Relaxed structures from a DFT study of an O vacancy near the interface of amorphous HfO2 on amorphous InGa3Zn2O8

They can include metastable forms and reference structures, such as a clean host or a free molecule. Learned potentials proposed many of the starting structures, and made any amorphous part.

A reaction's end (Ga30H2Hf40In10O159Zn20, charge +2), relaxed in r2SCAN:
261
Lattice="11 0 0 0 11 0 0 0 25.96" pbc="T T T"
O 6.367 8.362 0.069
Ga 0.896 4.862 0.18
H 4.58 0.45 0.45
O 0.586 1.303 0.375
Ga 1.839 9.403 0.555
H 3.872 0.634 0.665
O 0.696 7.985 0.724
O 4.374 6.057 0.776
O 3.693 9.035 0.799
O 10.316 5.87 0.983
In 9.733 2.45 1.091
Zn 4.838 2.551 1.218
O 7.702 10.008 1.398
Zn 7.284 0.899 1.695
O 1.838 5.401 1.738
O 7.151 5.766 1.846
Zn 7.108 7.923 1.812
In 9.768 9.879 1.843
O 1.026 10.346 1.962
Ga 1.351 1.253 2.138
O 3.187 1.937 2.117
Ga 0.644 6.788 2.247
O 6.406 2.521 2.332
O 9.042 7.797 2.305
O 0.582 2.974 2.368
Ga 4.439 9.536 2.421
Ga 8.967 5.711 2.502
O 9.335 0.936 2.583
Zn 2.504 3.721 2.727
O 9.097 3.81 2.66
In 3.55 6.499 2.659
O 5.648 10.951 2.815
Zn 6.119 4.419 2.921
O 1.932 7.913 2.992
O 5.219 7.933 3.016
O 4.214 4.597 3.43
O 10.675 5.913 3.592
O 3.303 10.23 3.638
Zn 4.102 1.047 3.731
Ga 10.975 4.045 3.805
Ga 1.496 9.632 3.779
Zn 8.084 2.707 3.948
O 10.378 9.622 3.953
O 1.181 0.763 4.097
O 8.232 6.11 4.3
Ga 6.761 10.666 4.265
In 9.233 7.919 4.506
In 10.114 0.702 4.646
O 1.712 3.965 4.596
O 7.239 8.939 4.622
O 6.666 3.712 4.836
Ga 5.706 7.902 4.804
O 3.194 6.49 4.907
O 7.992 0.865 5.023
O 10.047 2.971 5.048
O 3.755 2.209 5.181
Ga 3.296 4.67 5.245
Ga 7.336 5.23 5.592
O 1.566 9.094 5.57
O 5.637 0.149 5.664
O 5.918 6.377 5.715
In 1.979 1.424 5.965
Zn 5.266 2.942 6.105
Ga 2.685 7.763 6.068
O 4.518 8.524 6.228
O 9.73 7.954 6.507
O 10.927 0.363 6.614
Ga 10.511 3.478 6.797
Zn 0.086 9.306 6.794
Ga 7.123 0.606 6.866
O 4.16 4.439 6.876
Ga 4.614 10.243 6.921
O 10.617 5.253 7.17
O 3 0.014 7.288
O 1.191 2.832 7.252
O 8.027 5.121 7.277
Zn 5.618 7.11 7.433
O 6.424 2.211 7.457
Ga 9.184 6.597 7.633
O 2.046 7.379 7.739
O 9.339 2.441 7.766
O 8.461 10.656 7.753
O 5.997 10.446 8.132
Ga 9.94 0.711 8.22
O 7.412 7.558 8.199
Zn 0.945 5.837 8.339
In 7.756 3.513 8.672
O 0.452 9.769 8.692
Ga 4.206 4.602 8.804
Ga 7.527 9.326 8.812
O 4.55 6.596 8.913
Ga 2.238 10.331 8.855
Zn 1.737 2.634 9.02
Zn 5.431 1.575 9.107
O 3.776 2.803 9.151
O 10.234 6.856 9.245
O 3.557 9.167 9.444
O 6.043 4.559 9.522
Ga 2.871 7.366 9.452
O 2.386 5.411 9.618
O 1.941 0.757 9.931
Ga 10.758 8.669 10.048
O 9.891 0.937 10.079
O 7.143 1.99 10.061
O 8.962 9.261 10.13
In 6.345 6.579 10.172
O 6.409 8.864 10.369
O 8.852 4.134 10.483
O 4.799 0.598 10.611
O 1.416 7.847 10.616
Ga 9.552 5.846 10.714
Ga 4.824 9.8 10.738
O 1.127 3.1 10.759
Ga 8.277 0.888 11.018
Zn 0.5 0.421 11.139
In 3.331 1.94 11.189
O 8.132 6.842 11.177
Ga 1.851 4.749 11.438
Zn 7.213 3.447 11.542
O 3.565 3.981 11.668
O 10.989 5.298 11.693
Ga 7.931 8.788 11.672
O 5.096 6.664 11.842
O 0.1 9.578 11.86
In 10.258 3.108 12.022
O 7.642 10.643 12.207
O 4.497 9.302 12.426
O 8.323 2.067 12.497
Ga 4.725 5.049 12.521
Ga 1.155 8.019 12.51
O 10.988 1.268 12.818
O 2.123 6.302 12.837
O 2.836 0.914 12.917
O 6.233 4.113 12.966
Zn 5.704 7.988 13.221
O 1.302 3.701 13.32
O 10.591 7.383 13.391
O 7.596 8.217 13.369
Zn 10.372 10.395 13.467
Zn 3.456 10.195 13.668
O 9.713 4.17 13.812
Hf 0.25 5.498 13.873
Hf 7.405 0.796 14.095
Hf 1.569 1.918 14.1
O 2.099 8.611 14.076
O 4.298 5.238 14.363
Zn 8.923 7.441 14.54
O 5.719 2.018 14.709
Hf 3.167 6.907 14.723
O 8.924 10.676 14.734
Hf 5.739 4.012 15.035
O 4.906 7.934 14.98
O 0.529 10.807 15.051
O 8.453 2.133 15.344
O 6.109 10.611 15.272
O 1.653 5.646 15.382
O 3.027 2.436 15.495
O 3.29 10.576 15.546
O 7.323 5.069 15.58
O 10.061 5.954 15.605
O 0.39 2.21 15.75
Hf 9.12 4.089 15.807
Hf 9.934 0.859 16.111
Hf 4.589 0.991 16.12
O 7.933 7.885 16.159
Hf 1.543 9.463 16.154
Hf 6.154 8.869 16.426
O 2.671 7.672 16.604
O 10.967 8.119 16.701
O 5.401 3.961 17.024
Hf 1.813 3.013 17.144
O 10.937 4.13 17.067
Hf 0.665 6.217 17.081
O 10.101 10.398 17.514
O 5.944 1.23 17.623
O 5.451 7.204 17.555
O 8.417 4.286 17.723
Hf 9.115 8.508 17.74
Hf 6.831 5.649 17.788
O 9.495 1.842 17.899
O 3.481 1.893 17.89
O 4.923 9.739 17.928
O 7.472 9.711 17.905
O 2.122 10.109 17.895
O 2.167 4.843 18.033
Hf 3.66 8.107 18.415
O 1.027 1.82 18.567
O 8.214 6.864 18.691
Hf 5.261 2.867 18.791
Hf 10.023 3.659 18.901
O 10.725 5.781 18.913
O 1.626 7.524 18.979
Hf 6.367 10.945 19.209
Hf 10.017 0.425 19.273
Hf 2.631 0.529 19.309
O 6.034 4.814 19.413
O 10.104 8.461 19.554
O 3.824 6.528 19.705
O 6.873 2.126 19.84
Hf 1.752 5.638 19.926
O 4.595 0.958 19.994
O 3.215 9.431 20.075
O 8.303 10.82 20.138
O 0.737 10.808 20.177
O 0.687 3.93 20.346
O 8.818 4.535 20.278
O 4.147 3.477 20.416
Hf 9.432 6.515 20.441
O 9.807 2.098 20.497
Hf 0.948 8.789 20.482
O 6.096 9.738 20.941
O 2.324 1.633 21.135
Hf 4.745 5.353 21.143
Hf 7.618 3.254 21.315
O 0.378 6.824 21.27
O 8.024 7.692 21.347
Hf 0.522 2.325 21.539
O 2.637 5.62 21.751
Hf 4.339 8.986 21.805
Hf 8.042 9.634 21.82
Hf 4.184 2.049 21.945
O 10.18 9.533 21.934
O 6.627 4.893 22.005
O 5.306 7.169 22.032
O 2.242 8.474 22.148
O 4.157 10.956 22.439
O 9.127 5.721 22.49
O 6.187 2.116 22.584
O 4.231 4.005 22.885
O 8.646 2.843 23.027
Hf 7.243 6.662 22.979
Hf 1.597 6.799 23.06
O 0.4 0.938 23.244
O 0.432 3.482 23.161
O 8.578 10.792 23.537
O 7.223 8.688 23.562
Hf 10.573 10.188 23.729
Hf 9.621 4.426 23.94
O 4.296 8.932 23.934
O 3.153 1.743 23.958
O 0.258 8.246 23.952
O 3.102 6.439 24.385
Hf 3.904 10.86 24.37
Hf 7.089 2.241 24.451
O 0.314 5.816 24.531
O 5.785 5.995 24.532
Hf 1.258 2.18 24.66
Hf 4.101 4.59 24.713
O 8.493 6.463 24.795
O 5.927 0.284 24.905
O 1.982 10.38 24.985
O 8.029 3.898 25.187
Hf 7.485 9.963 25.203
Hf 10.183 7.377 25.417
Hf 4.651 7.536 25.393
O 5.411 3.151 25.461
O 2.345 3.834 25.462
O 10.686 3.517 25.558
O 9.586 9.425 25.572
O 8.205 1.258 25.887
Zn 7.111 5.431 25.921

A reaction's end (Ga30H2Hf40In10O159Zn20, charge +2), relaxed in r2SCAN:
261
Lattice="11 0 0 0 11 0 0 0 25.96" pbc="T T T"
O 6.34 8.396 0.01
Ga 0.906 4.865 0.173
H 4.061 0.652 0.322
O 0.499 1.319 0.422
Ga 1.712 9.552 0.563
O 0.76 8 0.679
H 3.886 10.436 0.731
Zn 4.591 2.142 0.784
O 4.226 6.573 0.899
O 10.305 5.909 0.983
O 3.655 9.483 1.005
In 9.664 2.477 1.098
O 7.633 10.041 1.372
Zn 7.163 0.944 1.718
O 1.833 5.413 1.733
O 7.067 5.814 1.802
Zn 7.027 7.939 1.77
In 9.663 9.929 1.897
O 0.906 10.386 2.017
O 3.039 1.987 2.119
Ga 1.27 1.316 2.2
O 5.908 2.399 2.229
Ga 0.636 6.81 2.217
O 8.99 7.824 2.304
O 0.436 3.036 2.395
O 8.769 3.802 2.509
Ga 8.905 5.7 2.474
O 9.179 0.981 2.677
Zn 2.55 3.781 2.666
Zn 6.105 4.286 2.782
In 3.522 6.575 2.805
Ga 4.377 9.638 2.768
O 1.88 7.958 3.024
O 5.698 10.94 2.985
O 5.195 8.02 3.141
O 4.242 4.658 3.428
Zn 4.431 1.485 3.504
O 10.647 5.908 3.567
Ga 1.446 9.662 3.833
Ga 0.094 4.112 3.882
O 3.201 10.391 3.852
O 10.338 9.626 3.993
O 1.08 0.83 4.128
Zn 8.245 2.731 4.057
O 8.201 6.101 4.268
Ga 6.811 10.674 4.41
In 9.245 7.882 4.505
O 1.792 3.953 4.582
In 10.085 0.67 4.728
O 7.297 8.945 4.745
O 6.684 3.649 4.78
Ga 5.776 7.906 4.886
O 10.042 3.062 5.041
O 3.15 6.461 4.973
O 3.849 2.305 5.133
O 8.015 0.888 5.164
Ga 3.391 4.625 5.245
Ga 7.325 5.183 5.545
O 1.519 9.054 5.609
O 5.917 6.336 5.725
O 5.674 0.146 5.791
In 2.117 1.388 5.87
Ga 2.68 7.764 6.115
Zn 5.341 2.926 6.151
O 4.535 8.495 6.284
O 9.729 7.889 6.51
O 10.908 0.308 6.656
Ga 10.558 3.431 6.819
Zn 0.042 9.272 6.826
O 4.225 4.431 6.905
Ga 7.14 0.587 6.981
Ga 4.637 10.207 6.995
O 1.246 2.752 7.188
O 8.029 5.08 7.237
O 10.636 5.201 7.22
O 3.015 10.998 7.286
O 6.451 2.209 7.519
Zn 5.63 7.03 7.459
Ga 9.184 6.545 7.64
O 9.375 2.405 7.781
O 2.052 7.375 7.787
O 8.467 10.61 7.83
O 7.416 7.508 8.242
O 5.997 10.42 8.239
Ga 9.962 0.666 8.256
Zn 0.954 5.832 8.373
In 7.795 3.501 8.677
O 0.443 9.743 8.72
Ga 4.226 4.578 8.83
Ga 2.229 10.303 8.838
Ga 7.533 9.277 8.868
Zn 1.757 2.585 8.977
O 4.564 6.567 8.951
Zn 5.446 1.572 9.163
O 3.79 2.779 9.162
O 10.234 6.834 9.257
O 3.566 9.158 9.442
Ga 2.891 7.348 9.486
O 6.07 4.529 9.553
O 2.403 5.391 9.635
O 1.953 0.726 9.92
O 9.907 0.912 10.109
O 7.179 1.963 10.066
Ga 10.768 8.64 10.076
In 6.359 6.551 10.208
O 8.973 9.217 10.178
O 6.417 8.826 10.42
O 8.871 4.118 10.483
O 1.427 7.825 10.637
O 4.823 0.595 10.673
O 1.133 3.066 10.719
Ga 9.563 5.832 10.729
Ga 4.833 9.791 10.739
Ga 8.292 0.859 11.04
Zn 0.527 0.392 11.149
In 3.314 1.915 11.192
O 8.141 6.806 11.228
Ga 1.853 4.704 11.424
Zn 7.205 3.424 11.52
O 3.567 3.949 11.675
O 0.01 5.274 11.683
Ga 7.943 8.751 11.718
O 5.076 6.649 11.848
O 0.118 9.561 11.885
In 10.256 3.09 12.002
O 7.668 10.613 12.232
O 4.473 9.273 12.418
O 8.305 2.053 12.508
Ga 4.711 5.032 12.524
Ga 1.159 7.996 12.526
O 10.955 1.248 12.803
O 2.784 0.869 12.898
O 6.249 4.126 12.939
O 2.138 6.284 12.856
Zn 5.687 7.973 13.218
O 1.299 3.669 13.284
O 10.584 7.346 13.377
O 7.582 8.189 13.413
Zn 10.357 10.385 13.469
Zn 3.447 10.175 13.659
O 9.718 4.159 13.799
Hf 0.267 5.472 13.862
Hf 7.403 0.785 14.094
Hf 1.532 1.883 14.089
O 2.086 8.59 14.098
O 4.323 5.217 14.373
Zn 8.904 7.356 14.55
O 5.708 2.013 14.682
Hf 3.171 6.877 14.728
O 8.927 10.664 14.749
Hf 5.801 4.009 14.999
O 4.898 7.924 14.98
O 0.55 10.846 15.049
O 6.1 10.602 15.249
O 8.429 2.122 15.348
O 1.667 5.598 15.384
O 2.985 2.393 15.47
O 7.382 5.065 15.549
O 3.295 10.551 15.536
O 10.087 5.933 15.599
O 0.314 2.274 15.702
Hf 9.172 4.05 15.807
Hf 9.93 0.861 16.11
Hf 4.583 0.983 16.094
Hf 1.539 9.457 16.133
O 7.918 7.821 16.185
Hf 6.161 8.863 16.408
O 2.652 7.648 16.601
O 10.963 8.117 16.678
O 5.429 3.991 16.981
Hf 1.816 3.026 17.11
O 10.959 4.138 17.088
Hf 0.684 6.222 17.072
O 5.453 7.222 17.545
O 10.133 10.398 17.504
O 5.955 1.239 17.58
O 8.439 4.298 17.709
Hf 6.868 5.683 17.736
Hf 9.127 8.511 17.725
O 9.492 1.844 17.895
O 3.498 1.905 17.85
O 7.492 9.731 17.862
O 4.937 9.759 17.905
O 2.154 10.069 17.881
O 2.191 4.845 18.023
Hf 3.659 8.136 18.398
O 1.043 1.797 18.498
Hf 5.285 2.896 18.729
O 8.231 6.876 18.692
Hf 10.033 3.663 18.901
O 10.741 5.791 18.908
O 1.631 7.53 18.974
Hf 6.37 10.955 19.169
Hf 10.015 0.419 19.265
Hf 2.634 0.532 19.26
O 6.062 4.846 19.369
O 10.109 8.472 19.539
O 3.843 6.566 19.683
O 6.885 2.15 19.791
O 4.604 0.973 19.947
Hf 1.761 5.636 19.906
O 3.224 9.445 20.074
O 0.745 10.807 20.148
O 8.292 10.828 20.119
O 4.141 3.51 20.317
O 0.7 3.924 20.332
O 8.838 4.549 20.272
Hf 9.443 6.527 20.431
O 9.835 2.095 20.48
Hf 0.957 8.795 20.468
O 6.085 9.735 20.904
O 2.324 1.633 21.075
Hf 4.77 5.381 21.073
Hf 7.616 3.268 21.282
O 0.382 6.834 21.265
O 8.02 7.695 21.337
Hf 0.536 2.326 21.54
O 2.642 5.642 21.718
Hf 4.199 2.046 21.834
Hf 4.326 9.019 21.818
Hf 8.017 9.644 21.802
O 10.159 9.547 21.911
O 6.64 4.927 21.966
O 5.275 7.18 22.087
O 2.241 8.486 22.14
O 4.191 10.993 22.397
O 6.201 2.144 22.509
O 9.143 5.74 22.486
O 4.236 3.993 22.733
O 8.672 2.849 22.974
Hf 7.264 6.67 22.963
Hf 1.595 6.805 23.041
O 0.376 0.948 23.236
O 0.456 3.481 23.165
O 7.188 8.7 23.53
O 8.565 10.81 23.519
Hf 10.546 10.196 23.707
O 3.124 1.824 23.861
Hf 9.653 4.42 23.911
O 0.253 8.264 23.936
O 4.193 9.015 23.983
O 3.124 6.354 24.32
Hf 3.916 10.979 24.349
Hf 7.11 2.226 24.385
Hf 4.074 4.489 24.546
O 0.323 5.831 24.53
O 5.763 5.899 24.555
Hf 1.231 2.149 24.691
O 5.973 0.316 24.768
O 8.483 6.506 24.784
O 1.956 10.504 24.994
O 8.056 3.899 25.132
Hf 4.694 7.489 25.249
Hf 7.463 9.983 25.192
O 5.431 3.146 25.31
Hf 10.185 7.405 25.414
O 2.357 3.804 25.467
O 10.691 3.528 25.556
O 9.576 9.442 25.569
O 8.151 1.291 25.924
Zn 7.158 5.402 25.904

A reaction's end (Ga30H2Hf40In10O159Zn20, charge +2), relaxed in r2SCAN:
261
Lattice="11 0 0 0 11 0 0 0 25.96" pbc="T T T"
O 6.367 8.355 0.068
Ga 0.897 4.855 0.178
O 0.588 1.296 0.374
H 4.584 0.427 0.46
Ga 1.841 9.395 0.555
H 3.878 0.616 0.676
O 0.695 7.98 0.724
O 4.376 6.045 0.771
O 3.694 9.02 0.801
O 10.318 5.862 0.981
In 9.736 2.442 1.09
Zn 4.838 2.542 1.212
O 7.706 10.001 1.396
Zn 7.287 0.892 1.693
O 1.84 5.394 1.735
O 7.152 5.758 1.844
Zn 7.111 7.915 1.809
In 9.771 9.871 1.841
O 1.027 10.339 1.961
Ga 1.353 1.246 2.137
O 3.189 1.93 2.113
Ga 0.644 6.78 2.245
O 6.404 2.511 2.329
O 9.044 7.789 2.303
O 0.585 2.967 2.367
Ga 4.441 9.526 2.421
Ga 8.969 5.702 2.499
O 9.337 0.927 2.581
Zn 2.507 3.714 2.726
O 9.098 3.802 2.658
In 3.552 6.491 2.655
O 5.651 10.941 2.814
Zn 6.12 4.409 2.918
O 1.933 7.905 2.99
O 5.221 7.924 3.015
O 4.216 4.591 3.428
O 10.676 5.905 3.59
O 3.304 10.224 3.634
Zn 4.106 1.04 3.726
Ga 10.979 4.038 3.804
Ga 1.498 9.624 3.778
Zn 8.088 2.7 3.949
O 10.38 9.613 3.951
O 1.182 0.756 4.095
O 8.233 6.102 4.298
Ga 6.764 10.656 4.264
In 9.235 7.91 4.504
In 10.117 0.693 4.644
O 1.716 3.96 4.595
O 7.241 8.93 4.621
O 6.668 3.703 4.835
Ga 5.707 7.892 4.802
O 3.198 6.484 4.905
O 7.995 0.857 5.021
O 10.049 2.964 5.046
O 3.757 2.2 5.178
Ga 3.3 4.665 5.242
Ga 7.337 5.221 5.59
O 1.569 9.088 5.569
O 5.64 0.141 5.663
O 5.919 6.368 5.715
In 1.982 1.416 5.963
Zn 5.267 2.933 6.103
Ga 2.687 7.756 6.066
O 4.521 8.517 6.226
O 9.732 7.946 6.505
O 10.929 0.355 6.612
Ga 10.513 3.47 6.795
Zn 0.088 9.298 6.792
Ga 7.126 0.599 6.865
O 4.161 4.43 6.874
Ga 4.617 10.236 6.92
O 1.193 2.823 7.25
O 10.619 5.245 7.169
O 3.003 0.007 7.287
O 8.029 5.113 7.275
Zn 5.621 7.104 7.432
O 6.425 2.204 7.456
Ga 9.186 6.589 7.631
O 2.048 7.371 7.738
O 9.341 2.433 7.764
O 8.463 10.648 7.751
O 6 10.438 8.132
Ga 9.942 0.703 8.218
O 7.414 7.551 8.198
Zn 0.947 5.829 8.338
In 7.758 3.505 8.67
O 0.453 9.762 8.691
Ga 4.208 4.594 8.802
Ga 7.529 9.319 8.811
O 4.552 6.589 8.911
Ga 2.24 10.324 8.853
Zn 1.738 2.627 9.018
Zn 5.432 1.567 9.105
O 3.778 2.796 9.149
O 10.236 6.848 9.244
O 3.559 9.159 9.442
O 6.045 4.551 9.52
Ga 2.873 7.358 9.451
O 2.389 5.404 9.617
O 1.943 0.749 9.929
Ga 10.76 8.661 10.046
O 9.893 0.93 10.077
O 7.145 1.983 10.059
O 8.964 9.254 10.129
In 6.346 6.572 10.17
O 6.411 8.856 10.368
O 8.854 4.127 10.481
O 4.801 0.59 10.609
O 1.418 7.84 10.614
Ga 9.554 5.838 10.712
Ga 4.826 9.793 10.736
O 1.129 3.092 10.758
Ga 8.278 0.88 11.016
Zn 0.501 0.413 11.137
In 3.332 1.933 11.187
O 8.134 6.835 11.176
Ga 1.853 4.741 11.437
Zn 7.214 3.44 11.54
O 3.567 3.972 11.668
O 10.991 5.29 11.691
Ga 7.933 8.78 11.671
O 5.098 6.657 11.84
O 0.101 9.571 11.858
In 10.259 3.101 12.02
O 7.644 10.636 12.205
O 4.499 9.295 12.424
O 8.324 2.059 12.496
Ga 4.726 5.042 12.519
Ga 1.157 8.011 12.508
O 10.988 1.26 12.815
O 2.125 6.295 12.836
O 2.837 0.906 12.916
O 6.236 4.107 12.964
Zn 5.705 7.981 13.219
O 1.303 3.693 13.318
O 10.593 7.375 13.39
O 7.598 8.21 13.368
Zn 10.373 10.389 13.465
Zn 3.458 10.187 13.666
O 9.714 4.163 13.811
Hf 0.252 5.491 13.871
Hf 7.406 0.789 14.093
Hf 1.569 1.909 14.098
O 2.101 8.603 14.074
O 4.301 5.23 14.362
Zn 8.924 7.431 14.538
O 5.72 2.01 14.707
Hf 3.168 6.899 14.721
O 8.926 10.669 14.732
Hf 5.743 4.005 15.032
O 4.908 7.927 14.978
O 0.533 10.802 15.049
O 8.453 2.125 15.342
O 6.111 10.604 15.27
O 1.654 5.639 15.381
O 3.026 2.426 15.493
O 3.293 10.567 15.544
O 7.326 5.062 15.579
O 10.063 5.946 15.604
O 0.387 2.206 15.746
Hf 9.124 4.08 15.807
Hf 9.935 0.852 16.109
Hf 4.59 0.984 16.118
O 7.934 7.876 16.157
Hf 1.545 9.457 16.152
Hf 6.156 8.861 16.424
O 2.673 7.665 16.602
O 10.969 8.112 16.699
O 5.403 3.954 17.021
Hf 1.814 3.006 17.142
O 10.939 4.123 17.067
Hf 0.667 6.211 17.079
O 10.103 10.391 17.512
O 5.945 1.223 17.621
O 5.453 7.197 17.553
O 8.419 4.279 17.722
Hf 9.117 8.501 17.737
Hf 6.834 5.643 17.785
O 9.496 1.835 17.897
O 3.483 1.887 17.888
O 4.925 9.732 17.925
O 7.474 9.705 17.902
O 2.123 10.102 17.893
O 2.17 4.836 18.031
Hf 3.662 8.1 18.413
O 1.029 1.813 18.564
O 8.217 6.857 18.689
Hf 5.263 2.861 18.789
Hf 10.025 3.652 18.901
O 10.727 5.774 18.911
O 1.628 7.517 18.976
Hf 6.369 10.939 19.206
Hf 10.018 0.418 19.27
Hf 2.633 0.522 19.307
O 6.037 4.807 19.411
O 10.106 8.454 19.551
O 3.826 6.521 19.703
O 6.875 2.12 19.837
Hf 1.754 5.631 19.924
O 4.597 0.952 19.992
O 3.217 9.424 20.072
O 8.304 10.813 20.136
O 0.739 10.801 20.175
O 0.69 3.923 20.345
O 8.82 4.529 20.277
O 4.149 3.47 20.413
Hf 9.434 6.509 20.44
O 9.81 2.091 20.494
Hf 0.95 8.782 20.479
O 6.097 9.731 20.938
O 2.327 1.626 21.133
Hf 4.747 5.347 21.141
Hf 7.619 3.247 21.313
O 0.38 6.818 21.268
O 8.026 7.685 21.345
Hf 0.524 2.317 21.537
O 2.639 5.614 21.749
Hf 4.34 8.98 21.804
Hf 8.042 9.627 21.817
Hf 4.186 2.043 21.942
O 10.18 9.526 21.931
O 6.629 4.887 22.002
O 5.308 7.163 22.03
O 2.244 8.467 22.146
O 4.16 10.95 22.437
O 9.129 5.715 22.489
O 6.189 2.109 22.581
O 4.234 3.999 22.882
O 8.648 2.836 23.024
Hf 7.245 6.656 22.977
Hf 1.599 6.793 23.058
O 0.403 0.93 23.242
O 0.435 3.473 23.16
O 8.579 10.787 23.534
O 7.224 8.682 23.56
Hf 10.573 10.181 23.726
Hf 9.623 4.419 23.937
O 4.298 8.926 23.932
O 3.156 1.737 23.956
O 0.261 8.24 23.951
Hf 7.092 2.233 24.448
O 3.104 6.432 24.382
Hf 3.908 10.855 24.369
O 0.316 5.809 24.529
O 5.788 5.989 24.528
Hf 1.261 2.172 24.659
Hf 4.103 4.583 24.711
O 8.494 6.457 24.794
O 5.93 0.279 24.904
O 1.989 10.377 24.988
O 8.03 3.892 25.183
Hf 7.487 9.956 25.202
Hf 10.185 7.37 25.414
Hf 4.653 7.529 25.392
O 5.413 3.143 25.456
O 2.347 3.827 25.46
O 10.688 3.509 25.556
O 9.587 9.418 25.568
O 8.208 1.251 25.885
Zn 7.112 5.424 25.919
